Relaxed structures from a DFT study of these cases:
- the reaction NH2* + EtOH → OEt* + NH3 (EtOH = ethanol) on amorphous Si3N4 with 4.3 NH2 and 4.3 NH per nm²
- the reaction EtOH → OEt* + H* (by O-H scission, opening one of the surface's Si-N bonds; EtOH = ethanol) on amorphous Si3N4 with 4.3 NH2 and 4.3 NH per nm²
- ethanol adsorbed on amorphous Si3N4 with 4.3 NH2 and 4.3 NH per nm²

They can include metastable forms and reference structures, such as a clean host or a free molecule. Learned potentials proposed many of the starting structures, and made any amorphous part.

A slab (C2H31N45OSi31), relaxed in r2SCAN+rVV10 with the first 39 atoms held:
110
Lattice="10.7284 0 0 0.5929 10.8538 0 0 0 27.5" pbc="T T F"
H 2.188 4.547 6
H 5.754 2.33 6.18
H 10.494 4.26 6.169
H 3.997 7.335 6.398
H 6.981 8.052 6.418
H 3.483 2.948 6.589
H 6.258 10.457 6.727
H 5.228 4.858 6.786
Si 1.007 4.578 6.898
H 1.956 8.568 7.009
H 10.335 1.802 7.178
N 3.734 6.919 7.282
Si 5.192 1.868 7.478
N 3.711 2.662 7.536
N 8.811 6.255 7.483
H 2.967 10.382 7.474
N 5.474 0.144 7.553
H 8.732 0.884 7.606
H 11.187 8.916 7.608
N 0.959 6.191 7.706
Si 7.428 7.49 7.714
N 8.138 0.096 7.828
Si 4.791 5.75 7.882
Si 2.231 7.385 7.867
N 10.335 8.554 8.019
N 1.193 3.546 8.276
Si 10.277 6.88 8.401
N 3.258 10.443 8.433
Si 10.619 2.415 8.501
N 6.178 6.616 8.522
Si 6.696 0.455 8.708
N 6.376 2.136 8.84
Si 2.89 3.427 8.774
Si 9.291 9.658 8.783
Si 8.696 4.95 8.914
N 7.897 8.588 8.904
N 9.094 3.269 8.985
N 3.942 4.813 9.137
N 2.371 7.853 9.543
Si 2.262 0.797 9.615
N 0.54 1.139 9.561
Si 3.483 9.262 9.633
Si 7.495 3.029 9.839
N 9.801 5.962 9.79
N 7.275 4.741 9.896
N 3.078 2.263 9.998
N 4.978 8.635 10.017
Si 6.637 8.917 10.036
Si 6.416 6.197 10.212
N 7.1 10.53 10.341
N 9.645 10.525 10.312
Si 3.913 5.097 10.821
N 3.421 10.562 10.808
Si 10.524 0.27 10.897
Si 1.966 7.068 11.102
N 7.03 7.585 11.088
N 5.004 6.284 11.236
N 2.288 5.344 11.266
N 7.785 2.459 11.459
Si 10.042 5.747 11.456
Si 8.423 10.34 11.505
Si 3.652 2.447 11.623
N 4.631 3.794 11.602
Si 4.704 7.938 11.629
N 0.963 9.684 11.61
N 10.527 4.112 11.828
N 11.113 7.059 11.756
N 3.033 7.993 12.148
N 4.739 1.265 12.235
N 10.478 1.356 12.27
Si 9.432 2.774 12.274
Si 4.376 10.704 12.26
Si 1.465 4.259 12.396
Si 10.632 8.577 12.416
N 8.954 8.858 12.353
Si 6.447 1.77 12.547
H 5.066 4.053 12.479
N 8.755 6.045 12.547
Si 7.912 7.506 12.521
N 2.221 2.691 12.583
N 5.276 9.277 12.596
Si 2.14 9.366 12.84
N 7.388 0.388 12.896
Si 1.267 1.394 13.228
H 8.512 5.284 13.173
N 2.945 10.826 13.32
H 5.618 9.11 13.533
H 7.841 10.666 13.714
N 6.191 2.805 13.882
N 8.99 3.219 13.897
O 6.98 7.549 13.883
N 0.848 8.817 13.875
N 1.607 4.973 13.955
H 1.288 5.923 14.073
H 6.848 3.505 14.185
H 5.292 2.844 14.331
H 8.521 2.485 14.416
H 9.826 3.461 14.419
H 0.95 8.148 14.623
H 1.364 4.395 14.747
N 0.771 1.814 14.833
H 10.692 1.291 15.149
H 8.327 6.586 15.14
C 7.514 7.322 15.187
H 8.829 9.038 15.239
H 1.509 1.677 15.513
H 6.709 6.884 15.784
C 8.004 8.612 15.815
H 7.193 9.343 15.863
H 8.355 8.432 16.833

A slab (C2H31N45OSi31), relaxed in r2SCAN+rVV10 with the first 39 atoms held:
110
Lattice="10.7284 0 0 0.5929 10.8538 0 0 0 27.5" pbc="T T F"
H 2.188 4.547 6
H 5.754 2.33 6.18
H 10.494 4.26 6.169
H 3.997 7.335 6.398
H 6.981 8.052 6.418
H 3.483 2.948 6.589
H 6.258 10.457 6.727
H 5.228 4.858 6.786
Si 1.007 4.578 6.898
H 1.956 8.568 7.009
H 10.335 1.802 7.178
N 3.734 6.919 7.282
Si 5.192 1.868 7.478
N 3.711 2.662 7.536
N 8.811 6.255 7.483
H 2.967 10.382 7.474
N 5.474 0.144 7.553
H 8.732 0.884 7.606
H 11.187 8.916 7.608
N 0.959 6.191 7.706
Si 7.428 7.49 7.714
N 8.138 0.096 7.828
Si 4.791 5.75 7.882
Si 2.231 7.385 7.867
N 10.335 8.554 8.019
N 1.193 3.546 8.276
Si 10.277 6.88 8.401
N 3.258 10.443 8.433
Si 10.619 2.415 8.501
N 6.178 6.616 8.522
Si 6.696 0.455 8.708
N 6.376 2.136 8.84
Si 2.89 3.427 8.774
Si 9.291 9.658 8.783
Si 8.696 4.95 8.914
N 7.897 8.588 8.904
N 9.094 3.269 8.985
N 3.942 4.813 9.137
N 2.371 7.853 9.543
Si 2.259 0.795 9.615
N 0.537 1.136 9.561
Si 3.484 9.261 9.63
Si 7.496 3.029 9.838
N 9.801 5.96 9.791
N 7.273 4.739 9.89
N 3.076 2.261 9.996
N 4.979 8.632 10.013
Si 6.64 8.913 10.037
Si 6.423 6.197 10.212
N 7.098 10.529 10.343
N 9.641 10.52 10.316
Si 3.914 5.101 10.823
N 3.421 10.559 10.808
Si 10.521 0.267 10.899
Si 1.957 7.073 11.104
N 7.051 7.58 11.078
N 5.012 6.285 11.245
N 2.288 5.351 11.267
N 7.785 2.462 11.46
Si 10.035 5.746 11.456
Si 8.418 10.338 11.509
Si 3.65 2.448 11.621
N 4.626 3.795 11.599
Si 4.699 7.942 11.622
N 0.957 9.68 11.614
N 10.528 4.116 11.839
N 11.103 7.06 11.764
N 3.032 7.995 12.148
N 4.739 1.267 12.234
N 10.478 1.356 12.269
Si 9.432 2.774 12.277
Si 4.377 10.705 12.258
Si 1.468 4.265 12.399
Si 10.624 8.58 12.431
N 8.942 8.863 12.375
Si 6.447 1.772 12.543
H 5.067 4.026 12.483
N 8.724 6.023 12.527
Si 7.913 7.504 12.531
N 2.221 2.693 12.58
N 5.277 9.277 12.592
Si 2.137 9.368 12.843
N 7.385 0.39 12.898
Si 1.268 1.397 13.225
H 8.59 5.315 13.242
N 2.946 10.829 13.317
H 5.668 9.129 13.513
H 6.19 5.694 13.737
H 7.86 10.672 13.722
N 6.184 2.843 13.849
N 8.999 3.198 13.91
O 7.038 7.585 13.928
N 0.851 8.823 13.879
N 1.627 4.983 13.955
H 1.324 5.94 14.066
H 6.895 3.458 14.212
H 8.553 2.44 14.416
H 5.347 2.778 14.404
H 9.843 3.428 14.426
C 6.446 6.421 14.517
H 4.433 7.198 14.614
H 0.936 8.18 14.653
N 0.78 1.822 14.833
H 1.37 4.417 14.752
H 10.723 1.275 15.165
H 7.183 5.955 15.182
C 5.203 6.809 15.284
H 1.533 1.709 15.502
H 4.786 5.934 15.788
H 5.437 7.566 16.035
